Relaxed crystal structures

Sc3Ni8Pt (R3m), relaxed in r2SCAN:
{"group": "R3m", "cell": {"a": 4.788, "c": 23.593}, "sites": [["Sc", "3a", 0, 0, 0], ["Sc", "3a", 0, 0, 0.1315], ["Sc", "3a", 0, 0, 0.5172], ["Ni", "3a", 0, 0, 0.3199], ["Ni", "3a", 0, 0, 0.8197], ["Ni", "9b", 0.1672, 0.8328, 0.4033], ["Ni", "9b", 0.1683, 0.8317, 0.9025], ["Pt", "3a", 0, 0, 0.636]]}

La3ScNi4 (Pmm2), relaxed in r2SCAN:
{"group": "Pmm2", "cell": {"a": 3.726, "b": 4.301, "c": 10.559}, "sites": [["Sc", "1a", 0, 0, 0.118], ["La", "1d", 0.5, 0.5, 0.3222], ["La", "1c", 0.5, 0, 0.6058], ["La", "1b", 0, 0.5, 0.8618], ["Ni", "1a", 0, 0, 0.3908], ["Ni", "1b", 0, 0.5, 0.5447], ["Ni", "1c", 0.5, 0, 0.9367], ["Ni", "1d", 0.5, 0.5, 0.0687]]}

La3ScNi3Pt (Pmm2), relaxed in r2SCAN:
{"group": "Pmm2", "cell": {"a": 3.736, "b": 4.241, "c": 11.002}, "sites": [["Sc", "1a", 0, 0, 0.118], ["La", "1d", 0.5, 0.5, 0.3348], ["La", "1c", 0.5, 0, 0.6075], ["La", "1b", 0, 0.5, 0.8546], ["Ni", "1a", 0, 0, 0.3953], ["Ni", "1b", 0, 0.5, 0.5509], ["Ni", "1c", 0.5, 0, 0.9212], ["Pt", "1d", 0.5, 0.5, 0.0718]]}

La3ScNi3Pt (Pmm2), relaxed in r2SCAN:
{"group": "Pmm2", "cell": {"a": 3.822, "b": 4.366, "c": 10.538}, "sites": [["Sc", "1a", 0, 0, 0.118], ["La", "1d", 0.5, 0.5, 0.3163], ["La", "1c", 0.5, 0, 0.6103], ["La", "1b", 0, 0.5, 0.8653], ["Ni", "1a", 0, 0, 0.3803], ["Pt", "1b", 0, 0.5, 0.5537], ["Ni", "1c", 0.5, 0, 0.9401], ["Ni", "1d", 0.5, 0.5, 0.0658]]}

La2ThScNi4 (Pmm2), relaxed in r2SCAN:
{"group": "Pmm2", "cell": {"a": 3.675, "b": 4.233, "c": 10.802}, "sites": [["Sc", "1a", 0, 0, 0.118], ["Th", "1d", 0.5, 0.5, 0.3206], ["La", "1c", 0.5, 0, 0.6046], ["La", "1b", 0, 0.5, 0.8633], ["Ni", "1a", 0, 0, 0.3737], ["Ni", "1b", 0, 0.5, 0.5201], ["Ni", "1c", 0.5, 0, 0.9372], ["Ni", "1d", 0.5, 0.5, 0.0733]]}

La2ScZrNi4 (Pmm2), relaxed in r2SCAN:
{"group": "Pmm2", "cell": {"a": 3.542, "b": 4.234, "c": 10.506}, "sites": [["Sc", "1a", 0, 0, 0.118], ["Zr", "1d", 0.5, 0.5, 0.3054], ["La", "1c", 0.5, 0, 0.5789], ["La", "1b", 0, 0.5, 0.848], ["Ni", "1a", 0, 0, 0.3592], ["Ni", "1b", 0, 0.5, 0.4937], ["Ni", "1c", 0.5, 0, 0.9274], ["Ni", "1d", 0.5, 0.5, 0.065]]}

La2ThScNi3Cu (Pmm2), relaxed in r2SCAN:
{"group": "Pmm2", "cell": {"a": 3.677, "b": 4.261, "c": 10.933}, "sites": [["Sc", "1a", 0, 0, 0.118], ["Th", "1d", 0.5, 0.5, 0.3149], ["La", "1c", 0.5, 0, 0.6103], ["La", "1b", 0, 0.5, 0.8675], ["Ni", "1a", 0, 0, 0.3763], ["Cu", "1b", 0, 0.5, 0.5271], ["Ni", "1c", 0.5, 0, 0.9399], ["Ni", "1d", 0.5, 0.5, 0.0741]]}

LaY2ScNi4 (Pmm2), relaxed in r2SCAN:
{"group": "Pmm2", "cell": {"a": 3.688, "b": 4.209, "c": 10.2}, "sites": [["Sc", "1a", 0, 0, 0.118], ["Y", "1d", 0.5, 0.5, 0.3218], ["La", "1c", 0.5, 0, 0.6101], ["Y", "1b", 0, 0.5, 0.8559], ["Ni", "1a", 0, 0, 0.3878], ["Ni", "1b", 0, 0.5, 0.542], ["Ni", "1c", 0.5, 0, 0.9302], ["Ni", "1d", 0.5, 0.5, 0.0577]]}

La2ThScNi2 (Pmm2), relaxed in r2SCAN:
{"group": "Pmm2", "cell": {"a": 3.577, "b": 3.995, "c": 11.175}, "sites": [["Sc", "1a", 0, 0, 0.118], ["Th", "1d", 0.5, 0.5, 0.3272], ["La", "1c", 0.5, 0, 0.6007], ["La", "1b", 0, 0.5, 0.8619], ["Ni", "1a", 0, 0, 0.3658], ["Ni", "1d", 0.5, 0.5, 0.0707]]}

La2ThScNi4 (P21/m), relaxed in r2SCAN:
{"group": "P2_1/m", "cell": {"a": 7.321, "b": 4.32, "c": 10.594, "beta": 89.61}, "sites": [["Sc", "2e", 0.1147, 0.25, 0.1038], ["Th", "2e", 0.6431, 0.25, 0.0986], ["La", "2e", 0.1228, 0.75, 0.3685], ["La", "2e", 0.6214, 0.75, 0.3729], ["Ni", "2e", 0.353, 0.75, 0.1492], ["Ni", "2e", 0.8958, 0.75, 0.1533], ["Ni", "2e", 0.3733, 0.25, 0.2844], ["Ni", "2e", 0.8747, 0.25, 0.3024]]}

La2ThScNi4 (Pm), relaxed in r2SCAN:
{"group": "Pm", "cell": {"a": 7.058, "b": 4.428, "c": 5.274, "beta": 90.13}, "sites": [["Sc", "1a", 0.18, 0, 0.13], ["La", "1a", 0.6824, 0, 0.3672], ["La", "1b", 0.8275, 0.5, 0.8727], ["Th", "1b", 0.3115, 0.5, 0.6414], ["Ni", "1a", 0.062, 0, 0.6146], ["Ni", "1a", 0.5044, 0, 0.8789], ["Ni", "1b", 1.0151, 0.5, 0.3325], ["Ni", "1b", 0.4053, 0.5, 0.1357]]}

La3ScNi4 (Pm), relaxed in r2SCAN:
{"group": "Pm", "cell": {"a": 7.048, "b": 4.49, "c": 5.269, "beta": 87.78}, "sites": [["Sc", "1a", 0.18, 0, 0.13], ["La", "1a", 0.6851, 0, 0.3802], ["La", "1b", 0.8321, 0.5, 0.8825], ["La", "1b", 0.3115, 0.5, 0.6341], ["Ni", "1a", 0.0448, 0, 0.6132], ["Ni", "1a", 0.5205, 0, 0.9142], ["Ni", "1b", 1.006, 0.5, 0.3292], ["Ni", "1b", 0.4124, 0.5, 0.1277]]}

La2ThScNi4 (Pm), relaxed in r2SCAN:
{"group": "Pm", "cell": {"a": 7.003, "b": 4.554, "c": 5.18, "beta": 81.05}, "sites": [["Sc", "1a", 0.18, 0, 0.13], ["La", "1a", 0.6811, 0, 0.4249], ["Th", "1b", 0.8335, 0.5, 0.9051], ["La", "1b", 0.3085, 0.5, 0.6101], ["Ni", "1a", 0.0331, 0, 0.6511], ["Ni", "1a", 0.5521, 0, 0.9507], ["Ni", "1b", 0.986, 0.5, 0.3484], ["Ni", "1b", 0.4271, 0.5, 0.0907]]}

La2ThScNi4 (Pm), relaxed in r2SCAN:
{"group": "Pm", "cell": {"a": 5.271, "b": 4.456, "c": 7.466, "beta": 109.93}, "sites": [["La", "1a", 0, 0, 0], ["La", "1b", 0.4528, 0.5, 0.85], ["Th", "1a", 0.0047, 0, 0.4798], ["Sc", "1b", 0.4426, 0.5, 0.3517], ["Ni", "1a", 0.5504, 0, 0.573], ["Ni", "1a", 0.5533, 0, 0.1851], ["Ni", "1b", 0.8633, 0.5, 0.6738], ["Ni", "1b", 0.8641, 0.5, 0.2329]]}
